Relaxed structures from a DFT study of Li on C's site in C (Fd-3m)

They can include metastable forms and reference structures, such as a clean host or a free molecule. Learned potentials proposed many of the starting structures, and made any amorphous part.

A periodic cell (C255Li, charge -1, net moment 2 μB), relaxed in HSE06:
256
Lattice="-7.0907 7.0907 7.0907 7.0907 -7.0907 7.0907 7.0907 7.0907 -7.0907" pbc="T T T"
C 5.318 7.09 -5.319
C 4.432 6.204 -4.433
C 3.549 3.548 -3.543
C 5.321 5.318 -3.546
C 7.091 7.089 -3.547
C 2.662 2.663 -2.656
C 4.44 4.433 -2.658
C 8.01 4.436 -2.693
C 6.21 6.2 -2.663
C 4.434 7.992 -2.675
C 3.55 1.78 -1.768
C 1.775 3.548 -1.769
C 5.343 3.541 -1.789
C 8.874 3.542 -1.781
C 3.543 5.325 -1.775
C 7.125 5.3 -1.807
C 5.314 7.096 -1.781
C 3.543 8.867 -1.775
C 6.348 4.335 -1.031
C 4.33 6.317 -0.988
C 2.659 0.888 -0.885
C 6.205 0.889 -0.887
C 7.999 2.641 -0.887
C 0.885 2.658 -0.884
C 4.438 2.671 -0.88
C 2.66 4.433 -0.879
C 0.885 6.204 -0.886
C 2.643 7.992 -0.884
C 6.203 7.975 -0.885
C 3.546 0.002 0
C 7.09 0.002 0
C 1.761 1.763 0.003
C 5.318 1.78 0
C 8.875 1.763 -0.004
C -0.001 3.546 0.001
C 3.529 3.541 0.025
C 7.107 3.541 -0.025
Li 5.318 5.167 0
C 1.772 5.318 0.003
C -0.001 7.09 0
C 3.537 7.096 -0.005
C 1.765 8.871 -0.002
C 5.318 8.861 0
C 6.204 -0.885 0.885
C 9.75 -0.886 0.886
C 0.88 0.88 0.885
C 4.431 0.889 0.887
C 7.977 0.888 0.885
C 11.523 0.886 0.886
C 2.637 2.641 0.887
C -0.887 2.659 0.886
C 6.198 2.671 0.879
C 9.751 2.658 0.884
C 0.883 4.431 0.889
C 7.976 4.433 0.878
C 2.655 6.2 0.892
C 0.884 7.977 0.886
C 4.433 7.975 0.885
C -0.886 9.75 0.885
C 2.659 9.75 0.884
C 0.887 11.523 0.884
C 4.288 4.335 1.03
C 6.306 6.317 0.987
C 7.089 -1.772 1.771
C 10.636 -1.772 1.773
C 1.771 -0.002 1.771
C 5.318 0.002 1.772
C 8.861 0.001 1.771
C -0.003 1.77 1.773
C 3.541 1.768 1.777
C 7.086 1.78 1.768
C 10.636 1.774 1.771
C 1.762 3.542 1.781
C 5.293 3.541 1.789
C 8.861 3.548 1.769
C -0.002 5.317 1.774
C 3.511 5.3 1.807
C 7.093 5.325 1.775
C 1.771 7.089 1.773
C 5.322 7.096 1.781
C 0 8.861 1.769
C 3.547 8.861 1.771
C -1.772 10.636 1.772
C 1.777 10.635 1.768
C 0.001 12.408 1.77
C 6.205 -2.659 2.659
C 9.75 -2.658 2.659
C 0.89 -0.888 2.654
C 4.434 -0.886 2.657
C 7.973 -0.886 2.655
C -0.887 0.886 2.657
C 2.657 0.883 2.661
C 6.203 0.888 2.659
C 9.748 0.888 2.656
C 4.431 2.641 2.681
C 0.88 2.657 2.662
C 7.974 2.663 2.656
C -0.888 4.432 2.66
C 2.626 4.436 2.692
C 6.196 4.433 2.658
C -2.659 6.204 2.659
C 0.882 6.203 2.663
C 4.426 6.2 2.663
C -0.887 7.971 2.653
C 2.66 7.975 2.658
C -2.657 9.749 2.658
C 0.89 9.747 2.653
C -0.884 11.521 2.656
C 7.091 -3.544 3.547
C 1.792 -1.776 3.526
C 5.319 -1.772 3.544
C 8.857 -1.771 3.539
C 3.547 -0.002 3.546
C 7.089 0.001 3.543
C 10.634 0.002 3.541
C -1.774 1.78 3.537
C 1.77 1.771 3.548
C 8.861 1.775 3.543
C -0.005 3.545 3.549
C 7.087 3.548 3.543
C -1.774 5.318 3.546
C 5.315 5.318 3.546
C -3.544 7.092 3.548
C -0.001 7.089 3.544
C 3.545 7.089 3.547
C -1.769 8.854 3.534
C 1.775 8.861 3.543
C 0.008 10.633 3.534
C 5.314 1.763 3.557
C 3.537 3.542 3.556
C 1.753 5.315 3.565
C 6.204 -4.427 4.436
C 4.434 -2.659 4.431
C 7.977 -2.658 4.432
C 2.664 -0.888 4.428
C 6.204 -0.886 4.431
C 9.737 -0.887 4.419
C 0.885 0.884 4.432
C 4.432 0.88 4.438
C 7.974 0.888 4.43
C -0.889 2.659 4.432
C 2.655 2.657 4.438
C 6.202 2.658 4.433
C 9.748 2.662 4.43
C -2.66 4.432 4.432
C 0.875 4.432 4.443
C 4.429 4.431 4.435
C 7.976 4.433 4.432
C -4.428 6.205 4.435
C -0.888 6.205 4.433
C 2.655 6.203 4.436
C 6.204 6.204 4.433
C -2.657 7.979 4.432
C 0.888 7.974 4.43
C 4.432 7.977 4.434
C -0.886 9.732 4.41
C 2.665 9.747 4.428
C 7.091 -5.316 5.32
C 5.319 -3.543 5.32
C 3.547 -1.773 5.317
C 7.091 -1.772 5.318
C 1.774 -0.002 5.318
C 5.318 -0.003 5.321
C 8.859 0.002 5.316
C -0.002 1.771 5.32
C 3.545 1.77 5.321
C 7.089 1.774 5.318
C -1.774 3.545 5.319
C 1.768 3.545 5.323
C 5.317 3.546 5.319
C 8.862 3.547 5.317
C -3.544 5.319 5.32
C -0.006 5.318 5.324
C 3.544 5.317 5.32
C 7.09 5.319 5.318
C -5.316 7.092 5.32
C -1.773 7.093 5.319
C 1.774 7.089 5.319
C 5.318 7.09 5.319
C 0.004 8.859 5.313
C 3.549 8.861 5.318
C 6.204 -6.205 6.205
C 4.433 -4.432 6.204
C 2.662 -2.66 6.202
C 6.204 -2.658 6.205
C 0.89 -0.891 6.199
C 4.433 -0.888 6.205
C 2.661 0.886 6.205
C 6.204 0.886 6.205
C -2.66 2.659 6.204
C 0.886 2.659 6.207
C 4.432 2.659 6.205
C 7.973 2.663 6.204
C -4.431 4.432 6.204
C -0.889 4.432 6.207
C 2.658 4.432 6.206
C 6.203 4.432 6.204
C -6.204 6.204 6.204
C -2.658 6.206 6.205
C 0.885 6.205 6.206
C 4.433 6.203 6.205
C 2.665 7.971 6.205
C 5.318 -5.318 7.091
C 3.546 -3.545 7.09
C 1.773 -1.772 7.088
C 5.318 -1.773 7.091
C 0.008 0.006 7.095
C 3.546 -0.001 7.091
C 1.781 1.78 7.092
C 5.318 1.773 7.091
C -3.545 3.545 7.089
C -0.001 3.545 7.092
C 3.547 3.547 7.092
C 7.089 3.547 7.09
C -5.317 5.318 7.09
C -1.773 5.319 7.091
C 1.772 5.318 7.092
C 5.318 5.317 7.091
C 3.548 7.088 7.09
C 7.088 7.088 7.091
C 4.432 -2.658 7.976
C 2.66 -0.886 7.976
C 6.203 -0.888 7.976
C 0.903 0.901 7.975
C 4.432 0.886 7.977
C -0.886 2.659 7.977
C 2.663 2.663 7.977
C -2.656 4.432 7.974
C 0.886 4.432 7.978
C 4.432 4.432 7.977
C -4.43 6.205 7.975
C 6.203 6.203 7.976
C 5.317 -3.543 8.862
C 3.545 -1.772 8.863
C 1.777 0.002 8.865
C 5.318 -0.003 8.86
C 0.002 1.776 8.866
C 3.547 1.774 8.863
C -1.771 3.545 8.862
C 1.774 3.547 8.864
C -3.539 5.318 8.857
C 4.431 -4.427 9.745
C 2.659 -2.658 9.749
C -2.657 2.659 9.749
C -4.42 4.432 9.738
C 0.899 -0.887 9.763
C -0.888 0.901 9.766
C 2.662 0.888 9.751
C 0.888 2.662 9.752
C 3.545 -3.544 10.634
C 1.779 -1.771 10.642
C 0.002 0.002 10.641
C -1.771 1.78 10.644
C 1.775 1.775 10.638
C -3.541 3.545 10.632
C 0.888 0.888 11.525

A periodic cell (C255Li, charge +1, net moment 2 μB), relaxed in DD-r2SCAN (17.3% exact exchange):
256
Lattice="-7.0916 7.0916 7.0916 7.0916 -7.0916 7.0916 7.0916 7.0916 -7.0916" pbc="T T T"
C 7.091 5.319 -5.319
C 5.317 7.092 -5.318
C 6.204 4.432 -4.433
C 4.432 6.206 -4.431
C 3.547 3.547 -3.546
C 7.09 3.545 -3.546
C 5.318 5.319 -3.547
C 3.548 7.096 -3.545
C 2.662 2.662 -2.658
C 9.742 2.655 -2.656
C 4.433 4.432 -2.66
C 7.976 4.431 -2.661
C 2.666 6.214 -2.658
C 6.205 6.204 -2.662
C 4.433 7.98 -2.66
C 2.658 9.752 -2.659
C 3.545 1.773 -1.773
C 7.087 1.771 -1.772
C 10.604 1.771 -1.752
C 5.318 3.542 -1.776
C 8.861 3.545 -1.772
C 1.783 3.555 -1.769
C 3.548 5.322 -1.774
C 7.091 5.315 -1.778
C 1.775 7.097 -1.771
C 5.319 7.091 -1.776
C 3.545 8.866 -1.773
C 1.771 10.638 -1.772
C 2.658 0.888 -0.887
C 6.201 0.885 -0.885
C 9.718 0.88 -0.858
C 0.905 2.674 -0.867
C 4.432 2.659 -0.886
C 7.973 2.657 -0.885
C 2.665 4.437 -0.883
C 6.205 4.425 -0.894
C 0.89 6.215 -0.881
C 4.434 6.204 -0.89
C 2.66 7.98 -0.886
C 0.885 9.753 -0.886
C 3.544 -0.001 0
C 7.085 -0.001 0.004
C 10.627 -0.003 0.011
C 1.778 1.774 0.007
C 5.316 1.772 0.001
C 8.849 1.772 0.013
C 3.547 3.546 0.002
C 7.089 3.542 -0.002
C 0.002 3.555 0.011
C 1.774 5.322 0.003
C 5.318 5.306 -0.014
C 0 7.097 0.004
C 3.545 7.092 -0.002
C 1.772 8.864 0.001
C -0.001 10.638 0
C 2.657 -0.886 0.886
C 6.202 -0.886 0.889
C 9.745 -0.89 0.894
C 13.294 -0.886 0.887
C 0.884 0.888 0.887
C 4.43 0.886 0.887
C 7.969 0.886 0.895
C 11.52 0.886 0.891
C -0.887 2.662 0.891
C 2.662 2.661 0.891
C 6.203 2.658 0.887
C 9.748 2.658 0.889
C 0.889 4.437 0.894
C 4.433 4.43 0.885
C 7.98 4.425 0.882
C -0.887 6.214 0.895
C 2.659 6.207 0.888
C 6.21 6.177 0.856
C 0.885 7.98 0.889
C 4.435 7.975 0.879
C -0.888 9.752 0.887
C 2.655 9.752 0.884
C 0.885 11.525 0.886
C 5.32 7.071 1.741
C 3.546 -1.774 1.775
C 7.091 -1.77 1.774
C 10.636 -1.774 1.776
C 1.771 -0.001 1.773
C 5.316 0 1.774
C 8.86 0.001 1.777
C -0.001 1.773 1.774
C 3.546 1.772 1.775
C 7.087 1.773 1.777
C 10.635 1.773 1.775
C -1.774 3.547 1.775
C 1.773 3.546 1.776
C 5.317 3.544 1.772
C 8.865 3.544 1.773
C -0.002 5.322 1.777
C 3.544 5.318 1.773
C 7.094 5.308 1.764
C -1.774 7.095 1.777
C 1.769 7.091 1.774
C -0.002 8.866 1.774
C 3.557 8.853 1.786
C -1.774 10.636 1.775
C 1.773 10.636 1.775
C 2.655 -2.657 2.659
C 6.207 -2.651 2.664
C 9.752 -2.658 2.661
C 0.885 -0.887 2.658
C 4.431 -0.885 2.66
C 7.978 -0.882 2.662
C -0.887 0.886 2.659
C 2.658 0.886 2.659
C 6.202 0.888 2.662
C 9.75 0.888 2.661
C -2.66 2.659 2.661
C 0.885 2.659 2.66
C 4.432 2.659 2.66
C 7.977 2.659 2.66
C -0.889 4.432 2.661
C 2.657 4.43 2.661
C 6.205 4.428 2.657
C -2.66 6.206 2.66
C 0.881 6.204 2.662
C 4.432 6.201 2.661
C -0.889 7.98 2.662
C 2.65 7.975 2.664
C -2.66 9.751 2.66
C 0.884 9.751 2.66
C 7.111 -3.514 3.548
C 1.772 -1.774 3.547
C 5.319 -1.768 3.548
C 8.876 -1.759 3.547
C 0 -0.001 3.545
C 3.545 0 3.545
C 7.091 0.003 3.548
C -1.774 1.773 3.546
C 1.772 1.772 3.545
C 5.318 1.773 3.547
C 8.863 1.774 3.547
C -3.546 3.545 3.547
C -0.005 3.542 3.547
C 3.544 3.544 3.546
C 7.09 3.545 3.546
C -1.775 5.319 3.547
C 1.757 5.306 3.547
C 5.314 5.315 3.542
C -3.546 7.092 3.546
C -0.005 7.091 3.548
C 3.512 7.071 3.548
C -1.774 8.864 3.547
C 1.767 8.863 3.548
C 3.557 -3.559 3.558
C 4.435 -2.651 4.436
C 8.005 -2.628 4.439
C 2.66 -0.886 4.431
C 6.206 -0.88 4.435
C 0.886 0.885 4.43
C 4.433 0.888 4.431
C 7.978 0.889 4.434
C -0.889 2.658 4.432
C 2.658 2.658 4.431
C 6.204 2.66 4.433
C -2.661 4.432 4.433
C 0.877 4.425 4.433
C 4.428 4.428 4.433
C 7.976 4.433 4.431
C -0.89 6.204 4.434
C 2.627 6.177 4.439
C 6.193 6.203 4.422
C -2.661 7.978 4.433
C 0.879 7.976 4.435
C -0.889 9.749 4.431
C 6.339 -4.235 4.568
C 4.234 7.843 4.568
C 7.1 -5.298 5.328
C 5.32 -3.514 5.34
C 3.545 -1.77 5.319
C 7.097 -1.758 5.326
C 1.775 -0.001 5.314
C 5.319 0.003 5.32
C -0.001 1.771 5.316
C 3.548 1.773 5.315
C 7.091 1.774 5.32
C -1.775 3.545 5.319
C 1.769 3.542 5.318
C 5.317 3.545 5.319
C -3.548 5.319 5.32
C -0.006 5.315 5.32
C 3.535 5.308 5.322
C 7.088 5.322 5.316
C -1.776 7.091 5.32
C 1.756 7.085 5.326
C 5.296 7.082 5.328
C 6.193 -6.195 6.208
C 4.432 -4.433 6.21
C 2.659 -2.661 6.204
C 6.21 -2.628 6.234
C 0.89 -0.891 6.196
C 4.434 -0.882 6.207
C -0.885 0.884 6.199
C 2.666 0.886 6.197
C 6.205 0.889 6.207
C -2.66 2.659 6.204
C 0.886 2.657 6.202
C 4.432 2.659 6.205
C -4.435 4.433 6.205
C -0.89 4.431 6.205
C 2.653 4.425 6.209
C 6.202 4.433 6.205
C -2.662 6.205 6.206
C 0.876 6.2 6.21
C 4.417 6.186 6.225
C 7.088 -7.089 7.089
C 5.314 -5.315 7.096
C 3.544 -3.545 7.093
C 1.774 -1.775 7.089
C 5.318 -1.759 7.105
C 0.005 -0.007 7.077
C 3.548 0.001 7.089
C -1.772 1.771 7.088
C 1.784 1.772 7.078
C 5.318 1.774 7.092
C -3.545 3.544 7.094
C -0.001 3.545 7.09
C 3.545 3.544 7.093
C -5.321 5.32 7.091
C -1.773 5.318 7.093
C 1.768 5.316 7.094
C 5.316 5.312 7.099
C 0.913 0.88 7.947
C 4.433 -2.658 7.981
C 2.665 -0.89 7.973
C 4.433 0.888 7.978
C -0.884 2.655 7.97
C 2.661 2.658 7.977
C -2.662 4.435 7.976
C 0.883 4.431 7.98
C 4.43 4.428 7.982
C 0.019 1.771 8.833
C 3.547 -1.774 8.865
C 1.783 -0.003 8.856
C 3.547 1.773 8.864
C -1.763 3.533 8.878
C 1.773 3.546 8.864
C -0.753 0.752 9.554
C 0.905 -0.906 9.737
C 2.662 0.886 9.749
C -2.714 2.713 9.698
C 2.662 -2.663 9.75
C 0.889 2.659 9.752
C 1.778 -1.779 10.637
C 0.008 -0.009 10.617
C 1.776 1.777 10.634
Li -1.427 1.425 10.985
C 2.658 -0.886 11.523
C 0.887 0.897 11.514
C 1.768 0.003 12.408
C 0.882 -0.883 13.294

A periodic cell (C255Li, net moment 3 μB), relaxed in DD-r2SCAN (17.3% exact exchange):
256
Lattice="-7.0916 7.0916 7.0916 7.0916 -7.0916 7.0916 7.0916 7.0916 -7.0916" pbc="T T T"
C 7.089 7.089 -7.091
C 6.204 6.204 -6.205
C 7.092 5.318 -5.319
C 5.318 7.092 -5.319
C 3.548 3.548 -3.544
C 5.32 5.32 -3.547
C 7.091 7.091 -3.544
C 2.661 2.661 -2.656
C 4.437 4.437 -2.661
C 8.003 4.429 -2.682
C 6.203 6.203 -2.66
C 4.43 8.003 -2.682
C 3.548 1.774 -1.77
C 1.774 3.548 -1.77
C 5.329 3.534 -1.784
C 8.875 3.541 -1.777
C 3.534 5.329 -1.784
C 7.112 5.313 -1.787
C 5.313 7.112 -1.787
C 3.541 8.875 -1.777
C 6.364 4.291 -1.027
C 4.29 6.365 -1.028
C 2.659 0.885 -0.884
C 8.003 2.636 -0.888
C 0.885 2.659 -0.884
C 4.437 2.657 -0.881
C 2.657 4.437 -0.881
C 2.636 8.003 -0.888
Li 5.224 5.225 -0.094
C 3.546 -0.001 0.001
C 7.092 -0.001 0.001
C 1.764 1.764 0.002
C 5.32 1.771 0.002
C 8.876 1.762 0
C -0.001 3.546 0.001
C 3.534 3.534 0.011
C 7.112 3.531 -0.005
C 1.771 5.32 0.002
C -0.001 7.092 0.001
C 3.531 7.112 -0.005
C 1.762 8.876 0
C 2.66 -0.887 0.887
C 6.204 -0.887 0.886
C 9.751 -0.887 0.886
C 0.881 0.881 0.888
C 4.431 0.884 0.889
C 7.979 0.885 0.886
C 11.525 0.886 0.886
C 2.638 2.638 0.893
C -0.887 2.659 0.887
C 6.203 2.657 0.885
C 9.753 2.659 0.886
C 0.884 4.431 0.889
C 7.98 4.436 0.886
C -0.887 6.204 0.886
C 2.657 6.203 0.885
C 0.885 7.979 0.886
C 4.436 7.98 0.886
C -0.887 9.751 0.886
C 2.659 9.753 0.886
C 0.887 11.524 0.886
C 4.291 4.291 1.046
C 6.276 6.276 0.958
C 7.089 -1.773 1.771
C 10.637 -1.773 1.773
C 1.771 -0.003 1.774
C 5.318 -0.001 1.774
C 8.863 0 1.771
C -0.003 1.771 1.774
C 3.542 1.764 1.78
C 7.091 1.774 1.773
C 10.638 1.775 1.771
C 1.764 3.542 1.78
C 5.313 3.531 1.794
C 8.864 3.548 1.772
C -0.001 5.318 1.774
C 3.531 5.313 1.794
C 7.095 5.331 1.777
C -1.773 7.089 1.771
C 1.774 7.091 1.773
C 5.331 7.095 1.777
C 0 8.863 1.771
C 3.548 8.864 1.772
C -1.772 10.637 1.773
C 1.775 10.638 1.771
C 6.205 -2.659 2.66
C 9.751 -2.658 2.659
C 0.887 -0.888 2.659
C 4.433 -0.888 2.66
C 7.973 -0.886 2.655
C 11.523 -0.885 2.657
C -0.888 0.887 2.659
C 2.656 0.881 2.664
C 6.204 0.885 2.661
C 9.748 0.89 2.655
C 4.43 2.636 2.685
C 0.881 2.656 2.664
C 7.976 2.662 2.658
C -0.888 4.433 2.66
C 2.636 4.43 2.685
C 6.204 4.436 2.662
C -2.659 6.205 2.66
C 0.885 6.204 2.661
C 4.436 6.204 2.662
C -0.886 7.973 2.655
C 2.662 7.976 2.658
C 0.89 9.748 2.655
C -2.658 9.751 2.659
C -0.885 11.523 2.657
C 7.092 -3.545 3.548
C 1.785 -1.774 3.536
C 5.319 -1.773 3.547
C 8.855 -1.772 3.538
C 3.546 -0.003 3.549
C 7.089 0 3.545
C 10.634 0.006 3.537
C -1.774 1.784 3.536
C 1.77 1.77 3.55
C 8.862 1.776 3.544
C -0.003 3.546 3.549
C 7.09 3.548 3.546
C -1.773 5.319 3.547
C 5.319 5.318 3.548
C -3.545 7.092 3.548
C 0 7.089 3.545
C 3.548 7.09 3.546
C -1.772 8.855 3.538
C 1.776 8.862 3.544
C 0.006 10.634 3.537
C 5.318 1.762 3.558
C 3.541 3.541 3.557
C 1.762 5.318 3.558
C 6.205 -4.429 4.437
C 4.434 -2.66 4.433
C 7.977 -2.658 4.433
C 2.662 -0.888 4.433
C 6.204 -0.887 4.433
C 9.73 -0.881 4.412
C 0.885 0.885 4.436
C 4.432 0.88 4.44
C 7.972 0.89 4.43
C -0.888 2.662 4.433
C 2.656 2.656 4.44
C 6.204 2.659 4.435
C 9.748 2.666 4.43
C -2.659 4.434 4.433
C 0.88 4.432 4.44
C 4.432 4.431 4.436
C 7.978 4.435 4.434
C -4.428 6.205 4.437
C -0.887 6.204 4.433
C 2.659 6.204 4.435
C 6.206 6.206 4.434
C -2.658 7.977 4.433
C 0.89 7.972 4.43
C 4.435 7.978 4.434
C -0.881 9.73 4.412
C 2.666 9.748 4.43
C 7.092 -5.317 5.321
C 5.32 -3.544 5.321
C 3.547 -1.774 5.32
C 7.091 -1.773 5.32
C 1.773 -0.002 5.322
C 5.318 -0.003 5.323
C 8.855 0.006 5.316
C -0.002 1.773 5.322
C 3.545 1.77 5.323
C 7.089 1.775 5.32
C -1.774 3.547 5.32
C 1.77 3.545 5.323
C 5.318 3.546 5.321
C 8.862 3.55 5.319
C -3.544 5.32 5.321
C -0.003 5.318 5.323
C 3.546 5.318 5.321
C 7.091 5.32 5.32
C -5.317 7.092 5.321
C -1.772 7.091 5.32
C 1.775 7.089 5.32
C 5.32 7.091 5.32
C 0.006 8.855 5.316
C 3.55 8.862 5.319
C 6.205 -6.205 6.206
C 4.434 -4.432 6.206
C 2.663 -2.66 6.205
C 6.205 -2.659 6.207
C 0.888 -0.887 6.209
C 4.433 -0.888 6.207
C 7.975 -0.885 6.205
C -0.887 0.888 6.209
C 2.66 0.886 6.208
C 6.204 0.886 6.207
C -2.66 2.663 6.205
C 0.886 2.66 6.208
C 4.432 2.659 6.207
C 7.972 2.666 6.206
C -4.432 4.434 6.206
C -0.888 4.433 6.207
C 2.659 4.432 6.207
C 6.204 4.434 6.206
C -6.205 6.205 6.206
C -2.659 6.205 6.207
C 0.887 6.204 6.207
C 4.434 6.204 6.206
C -0.885 7.975 6.205
C 2.666 7.972 6.206
C 5.319 -5.319 7.092
C 3.547 -3.546 7.092
C 1.774 -1.773 7.092
C 5.319 -1.773 7.092
C 0.003 0.003 7.104
C 3.546 0 7.093
C -1.773 1.774 7.092
C 1.779 1.779 7.095
C 5.318 1.773 7.093
C -3.546 3.547 7.092
C 0 3.546 7.093
C 3.547 3.547 7.094
C 7.089 3.549 7.092
C -5.319 5.319 7.092
C -1.773 5.319 7.092
C 1.773 5.318 7.093
C 5.319 5.319 7.092
C 3.549 7.089 7.092
C 4.433 -2.658 7.978
C 2.661 -0.886 7.98
C 0.899 0.899 7.977
C 4.433 0.886 7.979
C -0.886 2.66 7.98
C 2.663 2.663 7.979
C -2.658 4.433 7.978
C 0.886 4.432 7.979
C 4.433 4.433 7.978
C 5.318 -3.543 8.862
C 3.546 -1.772 8.865
C 1.776 0.002 8.867
C 0.002 1.776 8.867
C 3.547 1.774 8.866
C -1.772 3.546 8.865
C 1.774 3.547 8.866
C -3.543 5.318 8.862
C 4.432 -4.426 9.746
C -4.425 4.432 9.746
C 2.66 -2.657 9.752
C 0.899 -0.888 9.764
C -0.888 0.899 9.764
C 2.662 0.888 9.753
C -2.657 2.66 9.752
C 0.888 2.662 9.753
C 3.545 -3.542 10.636
C 1.779 -1.77 10.644
C 0.002 0.002 10.641
C -1.77 1.779 10.644
C 1.774 1.774 10.64
C -3.542 3.545 10.636
C 0.888 0.888 11.527
